Relaxed structures from a DFT study of Rh on Ru's site at the coherent twin boundary on (10-11) in Ru (P63/mmc)

They can include metastable forms and reference structures, such as a clean host or a free molecule. Learned potentials proposed many of the starting structures, and made any amorphous part.

A guest at one site (RhRu251), relaxed in r2SCAN:
252
Lattice="0 -9.7272 0 9.465 4.8636 0 0 0 37.0777" pbc="T T T"
Ru 0 -4.647 0.804
Ru 2.704 -4.635 0.809
Ru 5.409 -4.647 0.804
Ru 8.112 -4.648 0.804
Ru 1.35 0.203 0.8
Ru 4.059 0.203 0.8
Ru 6.762 0.215 0.804
Rh 2.704 -7.267 1.144
Ru 1.354 -2.403 1.144
Ru 4.055 -2.403 1.144
Ru 6.767 -2.404 1.145
Ru 9.46 -2.405 1.148
Ru 5.414 2.459 1.148
Ru 8.106 2.46 1.145
Ru 1.35 -5.761 2.859
Ru 4.058 -5.761 2.859
Ru 6.761 -5.771 2.854
Ru 2.704 -0.906 2.854
Ru 5.41 -0.911 2.85
Ru 8.113 -0.908 2.854
Ru 9.463 3.953 2.85
Ru 1.348 -8.393 3.203
Ru 2.704 -3.526 3.2
Ru 5.41 -3.53 3.2
Ru 8.112 -3.53 3.2
Ru 4.061 1.334 3.203
Ru 6.761 1.334 3.2
Ru 9.464 1.333 3.2
Ru 2.704 -6.906 4.92
Ru 5.41 -6.907 4.921
Ru 1.352 -2.043 4.921
Ru 4.056 -2.043 4.921
Ru 6.758 -2.043 4.921
Ru 9.464 -2.043 4.921
Ru 8.115 2.82 4.921
Ru 0.004 -9.521 5.237
Ru 1.35 -4.661 5.241
Ru 4.059 -4.661 5.241
Ru 6.762 -4.661 5.241
Ru 2.704 0.202 5.241
Ru 5.405 0.207 5.237
Ru 8.112 0.202 5.241
Ru 1.352 -8.033 6.941
Ru 0 -3.171 6.94
Ru 2.704 -3.172 6.94
Ru 5.409 -3.171 6.94
Ru 8.114 -3.171 6.94
Ru 4.056 1.695 6.941
Ru 6.759 1.693 6.94
Ru 2.704 -5.752 7.328
Ru 0 -5.749 7.33
Ru 5.409 -5.749 7.33
Ru 1.352 -0.883 7.33
Ru 4.057 -0.883 7.33
Ru 6.762 -0.885 7.333
Ru 8.112 3.978 7.333
Ru 0 -9.183 9.216
Ru 1.352 -6.943 9.217
Ru 4.057 -6.943 9.217
Ru 1.352 -4.319 9.218
Ru 4.056 -4.319 9.218
Ru 6.76 -4.319 9.218
Ru 0 -2.079 9.217
Ru 2.704 -2.079 9.216
Ru 5.408 -2.079 9.217
Ru 8.113 -2.079 9.217
Ru 2.704 0.544 9.216
Ru 5.409 0.544 9.216
Ru 8.114 0.544 9.218
Ru 6.761 2.784 9.217
Ru 0 -5.748 11.104
Ru 2.704 -5.748 11.103
Ru 5.409 -5.748 11.104
Ru 1.352 -0.885 11.103
Ru 4.056 -0.885 11.103
Ru 6.76 -0.886 11.104
Ru 8.113 3.978 11.104
Ru 1.352 -8.034 11.494
Ru 0 -3.17 11.494
Ru 2.704 -3.171 11.494
Ru 5.408 -3.17 11.494
Ru 8.113 -3.171 11.494
Ru 4.056 1.693 11.494
Ru 6.761 1.693 11.494
Ru 0 -9.524 13.193
Ru 1.352 -4.661 13.193
Ru 4.056 -4.661 13.193
Ru 6.761 -4.661 13.193
Ru 2.704 0.203 13.193
Ru 5.409 0.203 13.193
Ru 8.113 0.203 13.193
Ru 0 -6.907 13.514
Ru 2.704 -6.907 13.514
Ru 5.409 -6.907 13.514
Ru 1.352 -2.043 13.514
Ru 4.056 -2.043 13.514
Ru 6.761 -2.044 13.514
Ru 8.113 2.82 13.514
Ru 1.352 -8.393 15.235
Ru 0 -3.529 15.235
Ru 2.704 -3.529 15.235
Ru 5.408 -3.529 15.235
Ru 8.113 -3.529 15.235
Ru 4.056 1.334 15.235
Ru 6.761 1.334 15.235
Ru 1.352 -5.771 15.581
Ru 4.056 -5.771 15.581
Ru 6.761 -5.771 15.581
Ru 0 -0.908 15.581
Ru 2.704 -0.908 15.581
Ru 5.409 -0.908 15.581
Ru 8.113 -0.908 15.581
Ru 0 -7.266 17.288
Ru 2.704 -7.266 17.288
Ru 1.352 -2.403 17.288
Ru 4.056 -2.403 17.288
Ru 6.761 -2.403 17.288
Ru 5.409 2.461 17.288
Ru 8.113 2.461 17.288
Ru 0 -4.647 17.629
Ru 2.704 -4.647 17.629
Ru 5.409 -4.647 17.629
Ru 8.113 -4.647 17.629
Ru 1.352 0.216 17.629
Ru 4.056 0.216 17.629
Ru 6.761 0.216 17.629
Ru 1.352 -6.138 19.343
Ru 4.056 -6.138 19.343
Ru 6.761 -6.138 19.343
Ru 0 -1.274 19.343
Ru 2.704 -1.274 19.343
Ru 5.409 -1.274 19.343
Ru 8.113 -1.274 19.343
Ru 0 -8.382 19.684
Ru 1.352 -3.518 19.684
Ru 4.056 -3.518 19.684
Ru 6.761 -3.519 19.684
Ru 2.704 1.345 19.684
Ru 5.409 1.345 19.684
Ru 8.113 1.345 19.684
Ru 0 -5.013 21.391
Ru 2.704 -5.013 21.391
Ru 5.409 -5.013 21.391
Ru 8.113 -5.013 21.391
Ru 1.352 -0.15 21.391
Ru 4.056 -0.15 21.391
Ru 6.761 -0.15 21.391
Ru 1.352 -7.255 21.738
Ru 4.056 -7.255 21.738
Ru 0 -2.392 21.738
Ru 2.704 -2.392 21.738
Ru 5.409 -2.392 21.738
Ru 8.113 -2.392 21.738
Ru 6.761 2.472 21.738
Ru 0 -8.741 23.459
Ru 1.352 -3.878 23.458
Ru 4.056 -3.878 23.458
Ru 6.761 -3.878 23.458
Ru 2.704 0.986 23.458
Ru 5.409 0.986 23.459
Ru 8.113 0.986 23.458
Ru 0 -6.124 23.779
Ru 2.704 -6.124 23.779
Ru 5.409 -6.124 23.779
Ru 1.352 -1.261 23.779
Ru 4.056 -1.261 23.779
Ru 6.761 -1.261 23.779
Ru 8.113 3.603 23.779
Ru 1.352 -7.614 25.478
Ru 4.056 -7.614 25.478
Ru 0 -2.751 25.478
Ru 2.704 -2.751 25.478
Ru 5.409 -2.751 25.478
Ru 8.113 -2.751 25.478
Ru 6.761 2.113 25.478
Ru 1.352 -5.036 25.869
Ru 4.057 -5.036 25.869
Ru 6.761 -5.036 25.869
Ru 0 -0.173 25.869
Ru 2.704 -0.173 25.869
Ru 5.408 -0.173 25.869
Ru 8.113 -0.172 25.869
Ru 1.352 -8.706 27.755
Ru 0 -6.466 27.755
Ru 2.704 -6.466 27.756
Ru 5.408 -6.466 27.755
Ru 0 -3.842 27.755
Ru 2.704 -3.842 27.756
Ru 5.409 -3.842 27.755
Ru 8.113 -3.842 27.755
Ru 1.352 -1.602 27.755
Ru 4.056 -1.602 27.755
Ru 6.761 -1.602 27.756
Ru 4.056 1.021 27.755
Ru 6.761 1.021 27.755
Ru 8.113 3.262 27.756
Ru 1.352 -5.036 29.642
Ru 4.057 -5.036 29.642
Ru 6.761 -5.037 29.641
Ru 0 -0.173 29.642
Ru 2.704 -0.173 29.642
Ru 5.408 -0.173 29.642
Ru 8.113 -0.173 29.641
Ru 1.352 -7.614 30.032
Ru 4.057 -7.614 30.032
Ru 0 -2.751 30.033
Ru 2.704 -2.752 30.033
Ru 5.409 -2.751 30.033
Ru 8.112 -2.751 30.033
Ru 6.761 2.113 30.033
Ru -0.001 -6.124 31.733
Ru 2.704 -6.124 31.73
Ru 5.409 -6.124 31.733
Ru 1.352 -1.261 31.732
Ru 4.056 -1.261 31.732
Ru 6.76 -1.261 31.732
Ru 8.113 3.603 31.732
Ru 0 -8.742 32.053
Ru 1.352 -3.88 32.051
Ru 4.056 -3.88 32.051
Ru 6.762 -3.877 32.051
Ru 2.704 0.988 32.053
Ru 5.409 0.985 32.053
Ru 8.112 0.986 32.051
Ru 1.352 -7.257 33.771
Ru 4.056 -7.257 33.771
Ru 0 -2.392 33.774
Ru 2.704 -2.392 33.771
Ru 5.409 -2.392 33.774
Ru 8.112 -2.393 33.773
Ru 6.761 2.47 33.773
Ru 0.003 -5.018 34.124
Ru 2.704 -5.013 34.119
Ru 5.405 -5.018 34.124
Ru 8.112 -5.013 34.12
Ru 1.352 -0.149 34.118
Ru 4.056 -0.149 34.118
Ru 6.761 -0.149 34.12
Ru 0 -8.382 35.828
Ru 1.352 -3.518 35.826
Ru 4.057 -3.518 35.826
Ru 6.761 -3.519 35.827
Ru 2.704 1.336 35.819
Ru 5.409 1.345 35.828
Ru 8.113 1.345 35.827
Ru 1.352 -6.136 36.161
Ru 4.056 -6.136 36.161
Ru 6.762 -6.138 36.167
Ru 2.704 -1.276 36.166
Ru 5.41 -1.276 36.17
Ru 8.112 -1.274 36.167
Ru 9.464 3.588 36.17

A guest at one site (RhRu251), relaxed in r2SCAN:
252
Lattice="0 -9.7272 0 9.465 4.8636 0 0 0 37.0777" pbc="T T T"
Ru 0.002 -4.648 0.805
Ru 2.703 -4.648 0.805
Ru 5.415 -4.647 0.804
Ru 8.108 -4.646 0.801
Rh 1.352 0.216 0.804
Ru 4.062 0.218 0.801
Ru 6.754 0.217 0.804
Ru 2.707 -7.254 1.15
Ru 1.352 -2.415 1.14
Ru 4.057 -2.403 1.146
Ru 6.76 -2.402 1.145
Ru 9.463 -2.391 1.15
Ru 5.41 2.462 1.145
Ru 8.112 2.46 1.146
Ru 1.352 -5.769 2.855
Ru 4.058 -5.77 2.85
Ru 6.76 -5.772 2.853
Ru 0 -0.91 2.86
Ru 2.704 -0.91 2.86
Ru 5.41 -0.908 2.853
Ru 8.111 -0.907 2.85
Ru 1.352 -8.383 3.208
Ru 0 -3.53 3.2
Ru 2.704 -3.53 3.2
Ru 5.409 -3.529 3.199
Ru 8.113 -3.53 3.199
Ru 4.056 1.334 3.199
Ru 6.761 1.334 3.199
Ru 0 -6.908 4.922
Ru 2.704 -6.908 4.922
Ru 5.409 -6.908 4.92
Ru 1.352 -2.045 4.92
Ru 4.053 -2.039 4.916
Ru 6.76 -2.044 4.92
Ru 8.117 2.824 4.916
Ru 0 -9.523 5.242
Ru 1.352 -4.661 5.243
Ru 4.057 -4.661 5.239
Ru 6.76 -4.66 5.241
Ru 2.704 0.205 5.242
Ru 5.409 0.204 5.241
Ru 8.112 0.203 5.239
Ru 1.352 -8.037 6.94
Ru 0 -3.169 6.941
Ru 2.704 -3.169 6.941
Ru 5.409 -3.172 6.942
Ru 8.113 -3.17 6.939
Ru 4.057 1.693 6.939
Ru 6.76 1.692 6.942
Ru 0 -5.748 7.33
Ru 2.704 -5.748 7.33
Ru 5.409 -5.75 7.33
Ru 1.352 -0.886 7.333
Ru 4.057 -0.886 7.329
Ru 6.761 -0.886 7.33
Ru 8.113 3.978 7.329
Ru 0 -9.183 9.218
Ru 1.352 -6.942 9.217
Ru 4.056 -6.943 9.217
Ru 1.352 -4.319 9.216
Ru 4.057 -4.319 9.216
Ru 6.76 -4.319 9.217
Ru -0.001 -2.079 9.217
Ru 2.705 -2.079 9.217
Ru 5.408 -2.079 9.217
Ru 8.113 -2.079 9.217
Ru 2.704 0.544 9.218
Ru 5.41 0.545 9.217
Ru 8.113 0.545 9.216
Ru 6.761 2.785 9.217
Ru 0 -5.749 11.104
Ru 2.704 -5.749 11.104
Ru 5.408 -5.749 11.103
Ru 1.352 -0.885 11.103
Ru 4.057 -0.885 11.104
Ru 6.761 -0.885 11.103
Ru 8.113 3.978 11.104
Ru 1.352 -8.034 11.493
Ru 0 -3.171 11.494
Ru 2.704 -3.171 11.494
Ru 5.409 -3.171 11.494
Ru 8.113 -3.17 11.494
Ru 4.057 1.693 11.494
Ru 6.761 1.693 11.494
Ru 0 -9.524 13.193
Ru 1.352 -4.661 13.193
Ru 4.056 -4.661 13.193
Ru 6.761 -4.661 13.193
Ru 2.704 0.203 13.193
Ru 5.409 0.203 13.193
Ru 8.113 0.203 13.193
Ru 0 -6.907 13.514
Ru 2.704 -6.907 13.514
Ru 5.409 -6.907 13.514
Ru 1.352 -2.044 13.514
Ru 4.056 -2.043 13.514
Ru 6.761 -2.044 13.514
Ru 8.113 2.82 13.514
Ru 1.352 -8.393 15.235
Ru 0 -3.53 15.235
Ru 2.704 -3.53 15.235
Ru 5.409 -3.529 15.235
Ru 8.113 -3.529 15.235
Ru 4.056 1.334 15.235
Ru 6.761 1.334 15.235
Ru 1.352 -5.772 15.581
Ru 4.056 -5.772 15.581
Ru 6.761 -5.772 15.581
Ru 0 -0.908 15.581
Ru 2.704 -0.908 15.581
Ru 5.408 -0.908 15.581
Ru 8.113 -0.908 15.581
Ru 0 -7.266 17.288
Ru 2.704 -7.266 17.288
Ru 1.352 -2.403 17.288
Ru 4.056 -2.403 17.288
Ru 6.761 -2.403 17.288
Ru 5.409 2.461 17.288
Ru 8.113 2.461 17.288
Ru 0 -4.647 17.629
Ru 2.704 -4.647 17.629
Ru 5.409 -4.647 17.629
Ru 8.113 -4.647 17.629
Ru 1.352 0.216 17.629
Ru 4.056 0.216 17.629
Ru 6.761 0.216 17.629
Ru 1.352 -6.138 19.343
Ru 4.056 -6.138 19.343
Ru 6.761 -6.138 19.343
Ru 0 -1.274 19.343
Ru 2.704 -1.274 19.343
Ru 5.409 -1.274 19.343
Ru 8.113 -1.274 19.343
Ru 0 -8.382 19.684
Ru 1.352 -3.519 19.684
Ru 4.056 -3.519 19.684
Ru 6.761 -3.519 19.684
Ru 2.704 1.345 19.684
Ru 5.409 1.345 19.684
Ru 8.113 1.345 19.684
Ru 0 -5.013 21.391
Ru 2.704 -5.013 21.391
Ru 5.409 -5.013 21.391
Ru 8.113 -5.013 21.391
Ru 1.352 -0.15 21.391
Ru 4.056 -0.15 21.391
Ru 6.761 -0.15 21.391
Ru 1.352 -7.255 21.738
Ru 4.056 -7.256 21.738
Ru 0 -2.392 21.738
Ru 2.704 -2.392 21.738
Ru 5.409 -2.392 21.738
Ru 8.113 -2.392 21.738
Ru 6.761 2.472 21.738
Ru 0 -8.741 23.459
Ru 1.352 -3.878 23.458
Ru 4.056 -3.878 23.459
Ru 6.761 -3.878 23.459
Ru 2.704 0.986 23.459
Ru 5.408 0.986 23.459
Ru 8.113 0.986 23.459
Ru 0 -6.124 23.779
Ru 2.704 -6.124 23.779
Ru 5.409 -6.124 23.779
Ru 1.352 -1.261 23.779
Ru 4.056 -1.261 23.779
Ru 6.761 -1.261 23.779
Ru 8.113 3.603 23.779
Ru 1.352 -7.614 25.478
Ru 4.056 -7.615 25.478
Ru 0 -2.751 25.478
Ru 2.704 -2.751 25.478
Ru 5.409 -2.751 25.478
Ru 8.113 -2.751 25.478
Ru 6.761 2.113 25.478
Ru 1.352 -5.036 25.869
Ru 4.056 -5.036 25.869
Ru 6.761 -5.036 25.869
Ru 0 -0.173 25.869
Ru 2.704 -0.173 25.869
Ru 5.408 -0.173 25.869
Ru 8.113 -0.173 25.869
Ru 1.352 -8.706 27.756
Ru 0 -6.466 27.755
Ru 2.704 -6.466 27.755
Ru 5.408 -6.466 27.755
Ru 0 -3.842 27.755
Ru 2.704 -3.842 27.755
Ru 5.409 -3.842 27.755
Ru 8.113 -3.842 27.755
Ru 1.352 -1.602 27.755
Ru 4.057 -1.602 27.755
Ru 6.761 -1.602 27.755
Ru 4.056 1.021 27.755
Ru 6.761 1.021 27.755
Ru 8.112 3.261 27.755
Ru 1.352 -5.036 29.643
Ru 4.056 -5.037 29.642
Ru 6.76 -5.036 29.642
Ru 0 -0.173 29.642
Ru 2.704 -0.173 29.642
Ru 5.41 -0.173 29.642
Ru 8.113 -0.173 29.642
Ru 1.352 -7.614 30.032
Ru 4.057 -7.614 30.032
Ru 0 -2.751 30.032
Ru 2.704 -2.751 30.032
Ru 5.408 -2.751 30.032
Ru 8.112 -2.75 30.032
Ru 6.761 2.113 30.032
Ru 0 -6.126 31.732
Ru 2.705 -6.126 31.732
Ru 5.409 -6.124 31.73
Ru 1.352 -1.259 31.733
Ru 4.056 -1.261 31.732
Ru 6.76 -1.26 31.73
Ru 8.113 3.603 31.732
Ru 0 -8.743 32.051
Ru 1.352 -3.877 32.053
Ru 4.056 -3.878 32.052
Ru 6.762 -3.877 32.053
Ru 2.705 0.984 32.051
Ru 5.407 0.986 32.053
Ru 8.113 0.985 32.052
Ru 1.352 -7.254 33.772
Ru 4.053 -7.259 33.777
Ru 2.707 -2.392 33.773
Ru 5.409 -2.391 33.773
Ru 8.116 -2.396 33.777
Ru 6.76 2.472 33.773
Ru 9.463 2.472 33.773
Ru 0 -5.014 34.119
Ru 2.704 -5.014 34.119
Ru 5.406 -5.014 34.119
Ru 8.112 -5.014 34.118
Ru 1.352 -0.151 34.12
Ru 4.058 -0.15 34.118
Ru 6.763 -0.151 34.119
Ru 1.352 -3.522 35.826
Ru 4.058 -3.518 35.826
Ru 6.761 -3.518 35.826
Ru 9.46 -3.519 35.823
Ru 2.709 1.345 35.823
Ru 5.409 1.345 35.826
Ru 8.112 1.346 35.826
Ru 1.352 -6.14 36.167
Ru 4.058 -6.135 36.17
Ru 6.76 -6.138 36.166
Ru 2.706 -1.285 36.161
Ru 5.409 -1.274 36.166
Ru 8.111 -1.272 36.17
Ru 9.463 3.579 36.161
